Relaxed structures from a DFT study of an interstitial O2 molecule in amorphous Ga-Zn oxide (Ga:Zn = 1:5)

They can include metastable forms and reference structures, such as a clean host or a free molecule. Learned potentials proposed many of the starting structures, and made any amorphous part.

A periodic cell (Ga12O78Zn60), relaxed in r2SCAN:
150
Lattice="12.4633 0 0 0 12.4633 0 0 0 12.4633" pbc="T T T"
O 7.325 3.234 0.178
O 2.25 4.442 0.158
O 7.247 7.127 0.414
O 6.356 0.066 0.6
Zn 0.484 4.942 0.944
O 3.249 7.112 0.91
O 0.205 9.12 0.945
O 5.185 9.613 0.916
O 2.969 11.893 0.854
Zn 11.869 7.31 1.066
Zn 7.291 9.046 1.101
O 4.61 2.593 1.171
Zn 2.722 2.847 1.25
O 10.023 7.903 1.249
Zn 10.701 9.824 1.165
Zn 7.441 1.544 1.3
O 11.877 3.416 1.251
Zn 4.845 11.61 1.424
Zn 9.933 3.803 1.477
Zn 10.312 0.4 1.572
Zn 6.339 5.961 1.636
Ga 4.285 8.335 1.872
O 12.206 0.597 2.023
Zn 1.69 0.206 2.084
O 9.282 1.972 2.077
Zn 1.429 9.498 2.286
O 0.431 6.329 2.433
Zn 2.362 6.454 2.56
O 10.395 11.087 2.588
O 1.961 2.03 2.82
Zn 12.461 2.392 2.82
Zn 5.394 3.032 2.926
O 10.036 5.114 2.891
O 5.563 7.478 2.868
O 7.856 9.325 2.913
Zn 9.598 7 3.031
O 2.855 8.497 3.046
O 6.202 4.762 3.065
O 6.868 1.652 3.159
O 1.319 11.085 3.29
O 4.681 11.411 3.376
Zn 11.99 11.832 3.579
O 3.149 5.12 3.652
Zn 9.511 9.811 3.806
Ga 6.948 8.11 3.947
Zn 5.562 0.571 4.007
Zn 8.617 1.948 3.983
O 8.074 6.734 4.242
O 10.786 8.164 4.18
O 11.47 2.829 4.349
Zn 12.233 6.831 4.292
Zn 2.913 11.248 4.337
Zn 4.865 5.501 4.423
Ga 10.484 4.365 4.513
Zn 2.706 2.081 4.612
O 4.621 2.246 4.57
Zn 7.499 4.942 4.622
Zn 3.183 8.004 4.969
O 8.842 3.641 5.086
Zn 1.916 4.999 5.136
Zn 5.435 10.476 5.054
O 1.54 6.912 5.238
O 11.919 0.079 5.364
O 2.567 0.289 5.546
O 3.603 9.83 5.503
O 11.373 5.561 5.588
O 6.701 9.074 5.561
O 8.844 0.898 5.693
O 4.72 7.041 5.654
O 9.602 10.239 5.706
O 1.651 3.277 5.782
O 5.967 4.454 5.815
Zn 10.167 12.034 5.783
O 5.781 12.246 5.796
Zn 12.186 2.303 6.042
Zn 10.51 8.333 6.123
Zn 5.553 2.648 6.311
Zn 0.926 12.297 6.565
Zn 4.121 0.272 6.725
Zn 7.371 0.209 6.825
Zn 8.999 2.63 6.837
Ga 5.914 7.873 6.791
Zn 1.116 7.128 7.125
Zn 8.29 9.666 7.066
O 10.817 3.086 7.359
O 11.986 8.223 7.384
Zn 3.203 9.811 7.37
O 7.17 2.096 7.515
Zn 2.219 2.585 7.52
Zn 11.433 5 7.505
Zn 5.63 5.265 7.468
O 4.125 2.051 7.562
O 0.656 1.475 7.676
O 6.917 6.651 7.686
O 9.276 8.16 7.677
O 1.408 10.951 7.841
O 7.305 11.051 7.921
O 0.929 5.42 8.015
O 5.157 8.915 8.131
O 4.115 11.414 8.149
O 2.368 8.268 8.207
O 4.091 5.721 8.385
Zn 0.642 9.367 8.489
Ga 5.702 10.632 8.688
Zn 11.706 2.156 8.892
Ga 2.481 5.121 8.916
Zn 8.466 6.624 8.893
O 10.518 5.772 9.04
Zn 10.794 7.764 9.008
Zn 3.95 7.553 9.126
Zn 2.351 11.906 9.139
O 10.733 0.527 9.423
Zn 7.045 2.07 9.446
O 2.496 3.352 9.403
Zn 4.073 2.101 9.529
O 8.848 2.82 10.059
O 12.428 8.571 10.117
O 7.528 5.41 10.241
O 3.215 0.576 10.314
O 7.768 0.384 10.427
O 5.559 2.736 10.479
O 2.438 6.15 10.502
O 9.324 7.752 10.502
O 5.65 10.783 10.526
Ga 9.428 1.146 10.564
O 12.062 3.217 10.569
Zn 11.056 4.926 10.719
Zn 0.764 6.976 10.668
O 4.753 7.545 10.888
Zn 11.584 12.044 10.854
Zn 1.516 3.331 11.05
O 1.007 11.494 10.985
Zn 9.314 9.491 11.121
Zn 6.286 6.443 11.187
Ga 8.26 4.079 11.258
Zn 5.186 9.237 11.489
Zn 0.257 9.776 11.597
Ga 6.941 11.682 11.56
Ga 2.275 0.176 11.808
O 10.82 10.466 11.753
O 12.176 6.103 11.984
O 10.476 0.878 12.099
Ga 3.445 5.872 12.053
O 7.873 10.187 12.124
Ga 5.52 3.301 12.222
O 9.644 4.868 12.21
Zn 9.14 6.825 12.242
O 1.499 1.781 12.319
Zn 11.967 2.109 12.304
O 5.139 5.148 12.312
